Relaxed structures from a DFT study of gaseous RuH2F; name: fluorodihydridoruthenium

They can include metastable forms and fragments. An ion may have rearranged or come apart. Learned potentials proposed many of the starting structures.

The neutral form of RuH2F (1 F, 2 H and 1 Ru atoms, doublet), relaxed in ωB97X-D3(BJ):
4
pbc="F F F"
Ru -0.206 -0.446 -0.172
H -0.409 0.748 -1.143
H -0.955 0.148 1.052
F 1.57 -0.45 0.263

The cation of RuH2F (1 F, 2 H and 1 Ru atoms, charge +1, quintet), relaxed in ωB97X-D3(BJ):
4
pbc="F F F"
Ru 0.463 -0.346 0.085
H -1.054 0.977 -0.517
H -1.439 0.555 0.003
F 2.03 -1.186 0.429

The anion of RuH2F (1 F, 2 H and 1 Ru atoms, charge -1, triplet), relaxed in ωB97X-D3(BJ):
4
pbc="F F F"
Ru 0.12 -0.083 0.03
H -0.916 0.378 -1.106
H -0.951 0.929 0.669
F 1.747 -1.225 0.407
